Relaxed structures from a DFT study of atomic Cl adsorbed on chlorinated rutile TiO2(110), with 2.6 terminal Cl and 2.6 bridging Cl per nm²

They can include metastable forms and reference structures, such as a clean host or a free molecule. Learned potentials proposed many of the starting structures, and made any amorphous part.

A slab (Cl7H12O75Ti36, net moment 1 μB), relaxed in r2SCAN+rVV10 with the first 54 atoms held:
130
Lattice="10.9719 0 0 3.3121 10.4601 0 0 0 28" pbc="T T F"
H 0.694 0.504 5
H 3.074 2.247 5
H 5.455 3.991 5
H 7.835 5.734 5
H 10.216 7.477 5
H 12.597 9.221 5
H 6.2 1.511 5.433
O 2.484 1.582 5.391
O 4.865 3.325 5.391
H 8.581 3.255 5.433
H 10.962 4.998 5.433
O 7.245 5.068 5.391
H 2.371 6.741 5.433
O 9.626 6.812 5.391
H 4.751 8.485 5.433
O 12.007 8.555 5.391
H 7.132 10.228 5.433
O 3.415 10.299 5.391
O 6.676 0.872 6.001
O 9.057 2.615 6.001
O 11.438 4.358 6.001
O 2.846 6.102 6.001
O 5.227 7.845 6.001
O 7.608 9.588 6.001
Ti 0 0 7.27
Ti 5.486 0 7.27
O 9.032 0.152 7.27
O 4.321 1.591 7.27
Ti 2.381 1.743 7.27
Ti 7.867 1.743 7.27
O 11.413 1.895 7.27
O 6.701 3.335 7.27
Ti 4.761 3.487 7.27
Ti 10.247 3.487 7.27
O 2.821 3.639 7.27
O 9.082 5.078 7.27
Ti 1.656 5.23 7.27
Ti 7.142 5.23 7.27
O 5.202 5.382 7.27
O 11.463 6.821 7.27
Ti 4.037 6.973 7.27
Ti 9.523 6.973 7.27
O 7.583 7.125 7.27
O 2.871 8.565 7.27
Ti 6.417 8.717 7.27
Ti 11.903 8.717 7.27
O 9.963 8.869 7.27
O 5.252 10.308 7.27
O 6.676 0.872 8.538
O 9.057 2.615 8.538
O 11.438 4.358 8.538
O 2.846 6.102 8.538
O 5.227 7.845 8.538
O 7.608 9.588 8.538
O 0.033 0.006 9.265
O 2.418 1.747 9.294
O 4.781 3.474 9.298
O 7.166 5.223 9.298
O 9.524 6.956 9.296
O 11.903 8.701 9.266
Ti 13.113 9.581 10.352
O 8.632 0.711 10.52
Ti 1.298 0.922 10.521
O 11.002 2.452 10.534
O 2.422 4.207 10.535
Ti 5.968 4.357 10.454
O 4.798 5.949 10.539
O 11.891 6.248 10.525
O 7.178 7.691 10.549
Ti 10.65 7.771 10.526
O 3.296 7.999 10.52
O 9.562 9.436 10.536
Ti 7.618 9.577 10.529
O 5.686 9.736 10.535
Ti 6.687 0.862 10.575
O 4.766 1.015 10.561
Ti 3.592 2.624 10.632
Ti 9.08 2.609 10.551
O 7.136 2.751 10.553
Ti 11.456 4.354 10.595
O 9.506 4.487 10.555
Ti 2.858 6.101 10.56
Ti 8.339 6.093 10.631
Ti 5.233 7.839 10.653
O 2.393 1.734 11.822
O 4.783 3.49 11.838
O 7.158 5.214 11.836
O 9.546 6.969 11.828
O 11.93 8.728 11.774
O 3.307 10.444 11.771
O 11.465 4.367 12.498
O 2.842 6.119 12.495
O 5.221 7.858 12.544
O 7.605 9.576 12.502
O 6.723 0.859 12.567
O 9.073 2.587 12.565
Ti 11.899 8.741 13.548
Ti 3.321 10.455 13.544
Ti 7.88 1.77 13.685
O 4.338 1.595 13.836
O 11.418 1.864 13.817
O 6.724 3.311 13.806
Ti 4.754 3.478 13.768
O 2.846 3.606 13.834
O 9.097 5.088 13.84
Ti 7.143 5.244 13.764
O 5.227 5.391 13.764
Ti 3.937 6.901 13.816
O 7.588 7.109 13.835
Ti 6.479 8.734 13.816
O 9.996 8.871 13.816
O 5.217 10.294 13.82
O 9.059 0.132 13.87
Ti 10.383 3.601 13.857
O 11.489 6.876 13.865
O 2.853 8.593 13.866
Ti 8.694 10.396 13.875
Ti 2.356 1.724 14.026
Ti 1.692 5.24 13.96
Ti 9.571 6.981 14.033
O 11.474 4.375 15.03
O 2.875 6.093 15.02
O 7.588 9.571 14.994
Cl 6.678 0.788 15.645
Cl 9.159 2.584 15.625
Cl 5.192 7.898 15.651
Cl 2.33 1.673 16.245
Cl 4.853 3.669 16.198
Cl 7.012 5.122 16.205
Cl 9.557 7.036 16.253

A slab (Cl7H12O75Ti36, net moment 1 μB), relaxed in r2SCAN+rVV10 with the first 54 atoms held:
130
Lattice="10.9719 0 0 3.3121 10.4601 0 0 0 28" pbc="T T F"
H 0.694 0.504 5
H 3.074 2.247 5
H 5.455 3.991 5
H 7.835 5.734 5
H 10.216 7.477 5
H 12.597 9.221 5
H 6.2 1.511 5.433
O 2.484 1.582 5.391
O 4.865 3.325 5.391
H 8.581 3.255 5.433
H 10.962 4.998 5.433
O 7.245 5.068 5.391
H 2.371 6.741 5.433
O 9.626 6.812 5.391
H 4.751 8.485 5.433
O 12.007 8.555 5.391
H 7.132 10.228 5.433
O 3.415 10.299 5.391
O 6.676 0.872 6.001
O 9.057 2.615 6.001
O 11.438 4.358 6.001
O 2.846 6.102 6.001
O 5.227 7.845 6.001
O 7.608 9.588 6.001
Ti 0 0 7.27
Ti 5.486 0 7.27
O 9.032 0.152 7.27
O 4.321 1.591 7.27
Ti 2.381 1.743 7.27
Ti 7.867 1.743 7.27
O 11.413 1.895 7.27
O 6.701 3.335 7.27
Ti 4.761 3.487 7.27
Ti 10.247 3.487 7.27
O 2.821 3.639 7.27
O 9.082 5.078 7.27
Ti 1.656 5.23 7.27
Ti 7.142 5.23 7.27
O 5.202 5.382 7.27
O 11.463 6.821 7.27
Ti 4.037 6.973 7.27
Ti 9.523 6.973 7.27
O 7.583 7.125 7.27
O 2.871 8.565 7.27
Ti 6.417 8.717 7.27
Ti 11.903 8.717 7.27
O 9.963 8.869 7.27
O 5.252 10.308 7.27
O 6.676 0.872 8.538
O 9.057 2.615 8.538
O 11.438 4.358 8.538
O 2.846 6.102 8.538
O 5.227 7.845 8.538
O 7.608 9.588 8.538
O 0.034 0.005 9.265
O 2.419 1.746 9.294
O 4.782 3.472 9.298
O 7.166 5.222 9.298
O 9.525 6.955 9.296
O 11.904 8.699 9.266
Ti 13.114 9.579 10.352
O 8.633 0.709 10.52
Ti 1.298 0.92 10.521
O 11.003 2.451 10.534
O 2.423 4.206 10.534
Ti 5.969 4.354 10.454
O 4.799 5.948 10.539
O 11.892 6.247 10.525
O 7.178 7.69 10.548
Ti 10.651 7.769 10.526
O 3.298 7.998 10.52
O 9.563 9.435 10.536
Ti 7.62 9.576 10.529
O 5.686 9.736 10.535
Ti 6.689 0.861 10.575
O 4.767 1.014 10.561
Ti 3.593 2.621 10.632
Ti 9.081 2.608 10.551
O 7.137 2.75 10.554
Ti 11.457 4.353 10.594
O 9.506 4.486 10.555
Ti 2.86 6.099 10.56
Ti 8.34 6.091 10.631
Ti 5.234 7.838 10.653
O 2.394 1.732 11.823
O 4.784 3.489 11.838
O 7.159 5.213 11.835
O 9.547 6.968 11.828
O 11.931 8.726 11.774
O 3.308 10.443 11.772
O 11.466 4.364 12.497
O 2.844 6.119 12.494
O 5.223 7.856 12.544
O 7.606 9.575 12.502
O 6.724 0.857 12.567
O 9.074 2.585 12.565
Ti 11.9 8.74 13.548
Ti 3.322 10.453 13.545
Ti 7.881 1.769 13.686
O 4.339 1.594 13.836
O 11.419 1.863 13.818
O 6.726 3.31 13.805
Ti 4.754 3.476 13.768
O 2.847 3.605 13.833
O 9.098 5.087 13.839
Ti 7.143 5.241 13.764
O 5.228 5.389 13.765
Ti 3.938 6.9 13.817
O 7.59 7.107 13.835
Ti 6.481 8.732 13.817
O 9.997 8.869 13.816
O 5.218 10.293 13.821
O 9.06 0.131 13.87
Ti 10.384 3.6 13.856
O 11.49 6.875 13.865
O 2.855 8.591 13.866
Ti 8.695 10.395 13.875
Ti 2.356 1.721 14.026
Ti 1.693 5.239 13.958
Ti 9.572 6.978 14.033
O 11.476 4.373 15.029
O 2.876 6.091 15.02
O 7.59 9.569 14.994
Cl 6.679 0.787 15.645
Cl 9.16 2.583 15.626
Cl 5.194 7.897 15.651
Cl 2.333 1.673 16.245
Cl 4.854 3.668 16.198
Cl 7.014 5.121 16.205
Cl 9.559 7.033 16.253

A slab (Cl7H12O75Ti36, net moment 1 μB), relaxed in r2SCAN+rVV10 with the first 54 atoms held:
130
Lattice="10.9719 0 0 3.3121 10.4601 0 0 0 28" pbc="T T F"
H 0.694 0.504 5
H 3.074 2.247 5
H 5.455 3.991 5
H 7.835 5.734 5
H 10.216 7.477 5
H 12.597 9.221 5
H 6.2 1.511 5.433
O 2.484 1.582 5.391
O 4.865 3.325 5.391
H 8.581 3.255 5.433
H 10.962 4.998 5.433
O 7.245 5.068 5.391
H 2.371 6.741 5.433
O 9.626 6.812 5.391
H 4.751 8.485 5.433
O 12.007 8.555 5.391
H 7.132 10.228 5.433
O 3.415 10.299 5.391
O 6.676 0.872 6.001
O 9.057 2.615 6.001
O 11.438 4.358 6.001
O 2.846 6.102 6.001
O 5.227 7.845 6.001
O 7.608 9.588 6.001
Ti 0 0 7.27
Ti 5.486 0 7.27
O 9.032 0.152 7.27
O 4.321 1.591 7.27
Ti 2.381 1.743 7.27
Ti 7.867 1.743 7.27
O 11.413 1.895 7.27
O 6.701 3.335 7.27
Ti 4.761 3.487 7.27
Ti 10.247 3.487 7.27
O 2.821 3.639 7.27
O 9.082 5.078 7.27
Ti 1.656 5.23 7.27
Ti 7.142 5.23 7.27
O 5.202 5.382 7.27
O 11.463 6.821 7.27
Ti 4.037 6.973 7.27
Ti 9.523 6.973 7.27
O 7.583 7.125 7.27
O 2.871 8.565 7.27
Ti 6.417 8.717 7.27
Ti 11.903 8.717 7.27
O 9.963 8.869 7.27
O 5.252 10.308 7.27
O 6.676 0.872 8.538
O 9.057 2.615 8.538
O 11.438 4.358 8.538
O 2.846 6.102 8.538
O 5.227 7.845 8.538
O 7.608 9.588 8.538
O 2.422 1.745 9.297
O 4.767 3.457 9.296
O 7.162 5.214 9.273
O 9.56 6.977 9.291
O 11.903 8.696 9.29
O 3.335 10.453 9.273
Ti 8.357 6.108 10.417
Ti 13.107 9.568 10.415
O 8.629 0.711 10.528
Ti 1.288 0.913 10.472
O 10.997 2.449 10.527
O 7.138 2.752 10.545
O 2.418 4.201 10.538
Ti 5.896 4.297 10.47
O 9.505 4.492 10.539
O 4.804 5.945 10.522
O 11.891 6.246 10.544
O 7.186 7.685 10.521
O 3.302 7.991 10.533
O 9.567 9.434 10.55
Ti 7.619 9.576 10.533
O 5.688 9.729 10.537
Ti 6.691 0.859 10.569
O 4.766 1.008 10.573
Ti 9.079 2.613 10.554
Ti 11.459 4.348 10.595
Ti 2.869 6.085 10.556
Ti 10.741 7.827 10.62
Ti 3.588 2.609 10.728
Ti 5.236 7.836 10.654
O 2.377 1.717 11.836
O 4.8 3.499 11.837
O 7.172 5.227 11.773
O 9.52 6.959 11.825
O 11.935 8.724 11.826
O 3.312 10.45 11.773
O 11.461 4.336 12.495
O 2.872 6.089 12.49
O 5.246 7.832 12.54
O 7.604 9.559 12.504
O 6.717 0.88 12.575
O 9.066 2.591 12.565
Ti 7.15 5.224 13.541
Ti 3.337 10.45 13.542
Ti 7.883 1.764 13.691
O 11.413 1.856 13.827
O 6.75 3.346 13.845
O 9.081 5.071 13.844
O 5.261 5.392 13.8
O 11.466 6.822 13.761
Ti 3.941 6.896 13.81
Ti 9.561 6.935 13.764
O 2.896 8.587 13.84
Ti 6.482 8.728 13.83
Ti 11.905 8.732 13.764
O 9.988 8.863 13.781
O 5.224 10.269 13.817
O 9.069 0.145 13.874
O 4.34 1.597 13.862
O 2.855 3.593 13.862
Ti 10.41 3.556 13.868
Ti 1.699 5.223 13.945
O 7.587 7.077 13.859
Ti 8.703 10.388 13.872
Ti 2.392 1.712 14.042
Ti 4.776 3.505 14.034
O 11.481 4.367 15.028
O 2.868 6.093 15.007
O 7.598 9.559 14.996
Cl 6.654 0.815 15.636
Cl 9.115 2.636 15.65
Cl 5.234 7.824 15.668
Cl 2.263 1.593 16.243
Cl 4.883 3.686 16.236
Cl 9.682 7.073 16.214
Cl 11.863 8.486 16.214

A slab (Cl7H12O75Ti36, net moment 1 μB), relaxed in r2SCAN+rVV10 with the first 54 atoms held:
130
Lattice="10.9719 0 0 3.3121 10.4601 0 0 0 28" pbc="T T F"
H 0.694 0.504 5
H 3.074 2.247 5
H 5.455 3.991 5
H 7.835 5.734 5
H 10.216 7.477 5
H 12.597 9.221 5
H 6.2 1.511 5.433
O 2.484 1.582 5.391
O 4.865 3.325 5.391
H 8.581 3.255 5.433
H 10.962 4.998 5.433
O 7.245 5.068 5.391
H 2.371 6.741 5.433
O 9.626 6.812 5.391
H 4.751 8.485 5.433
O 12.007 8.555 5.391
H 7.132 10.228 5.433
O 3.415 10.299 5.391
O 6.676 0.872 6.001
O 9.057 2.615 6.001
O 11.438 4.358 6.001
O 2.846 6.102 6.001
O 5.227 7.845 6.001
O 7.608 9.588 6.001
Ti 0 0 7.27
Ti 5.486 0 7.27
O 9.032 0.152 7.27
O 4.321 1.591 7.27
Ti 2.381 1.743 7.27
Ti 7.867 1.743 7.27
O 11.413 1.895 7.27
O 6.701 3.335 7.27
Ti 4.761 3.487 7.27
Ti 10.247 3.487 7.27
O 2.821 3.639 7.27
O 9.082 5.078 7.27
Ti 1.656 5.23 7.27
Ti 7.142 5.23 7.27
O 5.202 5.382 7.27
O 11.463 6.821 7.27
Ti 4.037 6.973 7.27
Ti 9.523 6.973 7.27
O 7.583 7.125 7.27
O 2.871 8.565 7.27
Ti 6.417 8.717 7.27
Ti 11.903 8.717 7.27
O 9.963 8.869 7.27
O 5.252 10.308 7.27
O 6.676 0.872 8.538
O 9.057 2.615 8.538
O 11.438 4.358 8.538
O 2.846 6.102 8.538
O 5.227 7.845 8.538
O 7.608 9.588 8.538
O 0.037 0.005 9.288
O 2.41 1.735 9.319
O 4.768 3.456 9.301
O 7.175 5.221 9.293
O 9.541 6.964 9.311
O 11.903 8.695 9.289
Ti 5.963 4.345 10.38
Ti 13.113 9.578 10.359
O 8.631 0.709 10.531
Ti 6.687 0.858 10.546
Ti 9.078 2.609 10.522
O 2.424 4.2 10.536
O 4.805 5.937 10.534
Ti 2.863 6.092 10.54
O 11.897 6.247 10.546
O 7.18 7.685 10.541
O 3.3 7.993 10.545
Ti 7.611 9.573 10.507
Ti 1.267 0.905 10.56
O 4.764 1.015 10.58
O 10.999 2.449 10.554
Ti 3.544 2.578 10.605
O 7.133 2.756 10.556
Ti 11.46 4.355 10.578
O 9.503 4.489 10.569
Ti 8.396 6.131 10.563
Ti 5.234 7.83 10.636
Ti 10.678 7.794 10.576
O 9.566 9.437 10.558
O 5.683 9.73 10.557
O 4.791 3.495 11.848
O 7.136 5.214 11.812
O 9.536 6.966 11.84
O 11.936 8.728 11.812
O 14.273 10.439 11.806
O 2.392 1.738 11.852
O 11.476 4.357 12.516
O 2.878 6.087 12.516
O 7.608 9.557 12.518
O 6.727 0.871 12.595
O 9.068 2.581 12.587
O 5.233 7.819 12.567
Ti 7.162 5.224 13.588
Ti 11.905 8.719 13.589
Ti 3.335 10.446 13.579
Ti 7.908 1.74 13.697
Ti 4.789 3.46 13.653
Ti 3.946 6.885 13.826
Ti 6.47 8.731 13.823
O 5.224 10.281 13.85
O 9.062 0.126 13.925
O 4.345 1.589 13.873
O 11.424 1.856 13.855
O 6.736 3.332 13.886
O 2.892 3.606 13.93
Ti 10.407 3.58 13.854
O 9.078 5.074 13.861
O 5.251 5.343 13.914
O 11.48 6.866 13.891
O 7.582 7.075 13.871
O 2.864 8.584 13.9
O 10.003 8.863 13.865
Ti 8.697 10.366 13.864
Ti 1.695 5.238 13.974
Ti 2.384 1.734 14.079
Ti 9.544 6.957 14.078
O 11.479 4.366 15.042
O 2.856 6.115 15.036
O 7.597 9.555 15.002
Cl 6.657 0.806 15.683
Cl 9.125 2.643 15.66
Cl 5.243 7.836 15.686
Cl 2.3 1.625 16.288
Cl 9.507 6.97 16.292
Cl 5.264 3.326 16.574
Cl 4.119 4.689 17.49

A slab (Cl6H12O75Ti36), relaxed in r2SCAN+rVV10 with the first 54 atoms held:
129
Lattice="10.9719 0 0 3.3121 10.4601 0 0 0 28" pbc="T T F"
H 0.694 0.504 5
H 3.074 2.247 5
H 5.455 3.991 5
H 7.835 5.734 5
H 10.216 7.477 5
H 12.597 9.221 5
H 6.2 1.511 5.433
O 2.484 1.582 5.391
O 4.865 3.325 5.391
H 8.581 3.255 5.433
H 10.962 4.998 5.433
O 7.245 5.068 5.391
H 2.371 6.741 5.433
O 9.626 6.812 5.391
H 4.751 8.485 5.433
O 12.007 8.555 5.391
H 7.132 10.228 5.433
O 3.415 10.299 5.391
O 6.676 0.872 6.001
O 9.057 2.615 6.001
O 11.438 4.358 6.001
O 2.846 6.102 6.001
O 5.227 7.845 6.001
O 7.608 9.588 6.001
Ti 0 0 7.27
Ti 5.486 0 7.27
O 9.032 0.152 7.27
O 4.321 1.591 7.27
Ti 2.381 1.743 7.27
Ti 7.867 1.743 7.27
O 11.413 1.895 7.27
O 6.701 3.335 7.27
Ti 4.761 3.487 7.27
Ti 10.247 3.487 7.27
O 2.821 3.639 7.27
O 9.082 5.078 7.27
Ti 1.656 5.23 7.27
Ti 7.142 5.23 7.27
O 5.202 5.382 7.27
O 11.463 6.821 7.27
Ti 4.037 6.973 7.27
Ti 9.523 6.973 7.27
O 7.583 7.125 7.27
O 2.871 8.565 7.27
Ti 6.417 8.717 7.27
Ti 11.903 8.717 7.27
O 9.963 8.869 7.27
O 5.252 10.308 7.27
O 6.676 0.872 8.538
O 9.057 2.615 8.538
O 11.438 4.358 8.538
O 2.846 6.102 8.538
O 5.227 7.845 8.538
O 7.608 9.588 8.538
O 0.035 -0.001 9.26
O 2.414 1.741 9.286
O 4.783 3.481 9.31
O 7.158 5.227 9.31
O 9.521 6.96 9.286
O 11.911 8.7 9.259
Ti 13.107 9.589 10.354
O 8.63 0.712 10.532
Ti 1.318 0.937 10.513
O 4.771 1.015 10.544
O 10.999 2.452 10.546
Ti 9.074 2.611 10.531
O 2.413 4.205 10.53
Ti 5.968 4.356 10.535
O 4.787 5.957 10.545
Ti 2.835 6.088 10.481
O 11.892 6.242 10.512
Ti 10.627 7.76 10.512
O 3.298 7.988 10.524
O 9.567 9.443 10.526
Ti 7.63 9.583 10.463
O 5.691 9.727 10.546
Ti 6.684 0.865 10.618
O 7.141 2.747 10.562
Ti 11.453 4.344 10.62
O 9.508 4.483 10.563
O 7.173 7.704 10.569
Ti 5.225 7.832 10.603
Ti 3.641 2.65 10.677
Ti 8.3 6.057 10.675
O 2.4 1.713 11.832
O 9.554 6.979 11.827
O 11.944 8.723 11.771
O 3.306 10.432 11.765
O 4.777 3.492 11.86
O 7.152 5.215 11.852
O 11.46 4.374 12.523
O 2.786 6.06 12.467
O 7.687 9.656 12.461
O 6.702 0.884 12.602
O 9.052 2.607 12.579
O 5.21 7.833 12.563
Ti 11.906 8.744 13.543
Ti 3.322 10.455 13.536
Ti 3.868 6.852 13.628
Ti 6.565 8.809 13.553
Ti 7.881 1.806 13.699
O 11.402 1.856 13.784
O 2.803 3.582 13.845
O 5.215 5.422 13.816
O 11.5 6.875 13.84
O 7.585 7.157 13.789
O 10.015 8.907 13.792
O 5.209 10.223 13.81
O 9.06 0.13 13.877
O 4.33 1.584 13.886
O 6.715 3.331 13.891
Ti 10.356 3.622 13.862
O 9.108 5.119 13.862
O 2.894 8.573 13.888
Ti 2.34 1.73 14.013
Ti 4.754 3.491 14.005
Ti 1.677 5.22 14.018
Ti 7.131 5.294 13.98
Ti 9.587 7.01 14.021
Ti 8.721 10.442 13.997
O 7.523 9.521 14.942
O 2.915 6.124 14.985
O 11.452 4.366 15.067
Cl 9.138 2.591 15.64
Cl 6.678 0.762 15.734
Cl 2.157 1.54 16.216
Cl 4.655 3.549 16.205
Cl 7.11 5.416 16.194
Cl 9.722 7.198 16.224
